Relaxed crystal structures

ZnZrB4C16N16 (P-3m1), relaxed in r2SCAN+rVV10:
{"group": "P-3m1", "cell": {"a": 7.464, "c": 11.941}, "sites": [["Zn", "1a", 0, 0, 0], ["Zr", "1b", 0, 0, 0.5], ["B", "2d", "1/3", "2/3", 0.182], ["B", "2d", "1/3", "2/3", 0.6987], ["C", "2d", "1/3", "2/3", 0.3145], ["C", "2d", "1/3", "2/3", 0.8307], ["C", "6i", 0.218, 0.782, 0.136], ["C", "6i", 0.22, 0.78, 0.65], ["N", "2d", "1/3", "2/3", 0.4111], ["N", "2d", "1/3", "2/3", 0.9272], ["N", "6i", 0.1349, 0.8651, 0.1019], ["N", "6i", 0.1404, 0.8596, 0.6053]]}

AgZnB4C16N16 (C2/m), relaxed in r2SCAN+rVV10:
{"group": "C2/m", "cell": {"a": 13.035, "b": 7.525, "c": 11.865, "beta": 92.7}, "sites": [["Ag", "2a", 0, 0, 0], ["Zn", "2c", 0, 0, 0.5], ["B", "4i", 0.3288, 0, 0.3216], ["B", "4i", 0.334, 0, 0.8115], ["C", "4i", 0.2154, 0, 0.3659], ["C", "4i", 0.2167, 0, 0.8371], ["C", "4i", 0.3259, 0, 0.1879], ["C", "4i", 0.3445, 0, 0.6797], ["C", "8j", 0.1127, 0.3278, 0.6323], ["C", "8j", 0.1133, 0.3289, 0.1343], ["N", "4i", 0.1298, 0, 0.8508], ["N", "4i", 0.1338, 0, 0.3987], ["N", "4i", 0.3251, 0, 0.0906], ["N", "4i", 0.3485, 0, 0.5829], ["N", "8j", 0.0707, 0.2022, 0.5998], ["N", "8j", 0.0768, 0.2027, 0.096]]}

ZnWB4C16N16 (P-3m1), relaxed in r2SCAN+rVV10:
{"group": "P-3m1", "cell": {"a": 7.359, "c": 11.828}, "sites": [["Zn", "1a", 0, 0, 0], ["W", "1b", 0, 0, 0.5], ["B", "2d", "1/3", "2/3", 0.1868], ["B", "2d", "1/3", "2/3", 0.6849], ["C", "2d", "1/3", "2/3", 0.32], ["C", "2d", "1/3", "2/3", 0.8187], ["C", "6i", 0.2174, 0.7826, 0.1398], ["C", "6i", 0.217, 0.783, 0.6374], ["N", "2d", "1/3", "2/3", 0.4175], ["N", "2d", "1/3", "2/3", 0.9162], ["N", "6i", 0.1339, 0.8661, 0.1034], ["N", "6i", 0.1348, 0.8652, 0.5951]]}

ZnRhB4C16N16 (C2/m), relaxed in r2SCAN+rVV10:
{"group": "C2/m", "cell": {"a": 13.017, "b": 7.327, "c": 11.791, "beta": 91.64}, "sites": [["Zn", "2a", 0, 0, 0], ["Rh", "2c", 0, 0, 0.5], ["B", "4i", 0.327, 0, 0.8168], ["B", "4i", 0.3367, 0, 0.32], ["C", "4i", 0.214, 0, 0.863], ["C", "4i", 0.2198, 0, 0.3537], ["C", "4i", 0.3249, 0, 0.6829], ["C", "4i", 0.3416, 0, 0.1861], ["C", "8j", 0.1086, 0.3237, 0.6284], ["C", "8j", 0.1138, 0.3259, 0.1367], ["N", "4i", 0.1323, 0, 0.8972], ["N", "4i", 0.1338, 0, 0.3743], ["N", "4i", 0.3243, 0, 0.5851], ["N", "4i", 0.3416, 0, 0.0883], ["N", "8j", 0.0693, 0.2017, 0.102], ["N", "8j", 0.0702, 0.1968, 0.5887]]}

ZnMoB4C16N16 (P-3m1), relaxed in r2SCAN+rVV10:
{"group": "P-3m1", "cell": {"a": 7.394, "c": 11.81}, "sites": [["Zn", "1a", 0, 0, 0], ["Mo", "1b", 0, 0, 0.5], ["B", "2d", "1/3", "2/3", 0.185], ["B", "2d", "1/3", "2/3", 0.6852], ["C", "2d", "1/3", "2/3", 0.3186], ["C", "2d", "1/3", "2/3", 0.819], ["C", "6i", 0.2176, 0.7824, 0.1384], ["C", "6i", 0.2176, 0.7824, 0.6376], ["N", "2d", "1/3", "2/3", 0.4162], ["N", "2d", "1/3", "2/3", 0.9166], ["N", "6i", 0.1341, 0.8659, 0.103], ["N", "6i", 0.1357, 0.8643, 0.5964]]}

ZnAuB4C16N16 (C2/m), relaxed in r2SCAN+rVV10:
{"group": "C2/m", "cell": {"a": 12.956, "b": 7.541, "c": 11.967, "beta": 93.6}, "sites": [["Zn", "2a", 0, 0, 0], ["Au", "2c", 0, 0, 0.5], ["B", "4i", 0.3278, 0, 0.822], ["B", "4i", 0.3362, 0, 0.3111], ["C", "4i", 0.2138, 0, 0.8645], ["C", "4i", 0.2171, 0, 0.3295], ["C", "4i", 0.3258, 0, 0.6894], ["C", "4i", 0.3497, 0, 0.181], ["C", "8j", 0.1121, 0.3287, 0.6334], ["C", "8j", 0.1138, 0.328, 0.1309], ["N", "4i", 0.1286, 0, 0.3343], ["N", "4i", 0.1323, 0, 0.8974], ["N", "4i", 0.3263, 0, 0.593], ["N", "4i", 0.3545, 0, 0.0851], ["N", "8j", 0.0727, 0.2019, 0.0977], ["N", "8j", 0.0769, 0.2009, 0.5955]]}

ZnHfB4C16N16 (P-3m1), relaxed in r2SCAN+rVV10:
{"group": "P-3m1", "cell": {"a": 7.418, "c": 11.907}, "sites": [["Zn", "1a", 0, 0, 0], ["Hf", "1b", 0, 0, 0.5], ["B", "2d", "1/3", "2/3", 0.1848], ["B", "2d", "1/3", "2/3", 0.697], ["C", "2d", "1/3", "2/3", 0.3175], ["C", "2d", "1/3", "2/3", 0.8296], ["C", "6i", 0.2177, 0.7823, 0.1383], ["C", "6i", 0.219, 0.781, 0.6484], ["N", "2d", "1/3", "2/3", 0.4144], ["N", "2d", "1/3", "2/3", 0.9264], ["N", "6i", 0.1345, 0.8655, 0.1029], ["N", "6i", 0.139, 0.861, 0.603]]}

ZnIrB4C16N16 (C2/m), relaxed in r2SCAN+rVV10:
{"group": "C2/m", "cell": {"a": 13.011, "b": 7.297, "c": 11.816, "beta": 91.84}, "sites": [["Zn", "2a", 0, 0, 0], ["Ir", "2c", 0, 0, 0.5], ["B", "4i", 0.326, 0, 0.8163], ["B", "4i", 0.3356, 0, 0.321], ["C", "4i", 0.2134, 0, 0.8628], ["C", "4i", 0.2178, 0, 0.3511], ["C", "4i", 0.3227, 0, 0.6826], ["C", "4i", 0.3422, 0, 0.1874], ["C", "8j", 0.1101, 0.3232, 0.6266], ["C", "8j", 0.1144, 0.3256, 0.1372], ["N", "4i", 0.1306, 0, 0.3661], ["N", "4i", 0.1318, 0, 0.8973], ["N", "4i", 0.3204, 0, 0.585], ["N", "4i", 0.3429, 0, 0.0898], ["N", "8j", 0.0695, 0.2018, 0.1019], ["N", "8j", 0.0714, 0.1964, 0.5859]]}
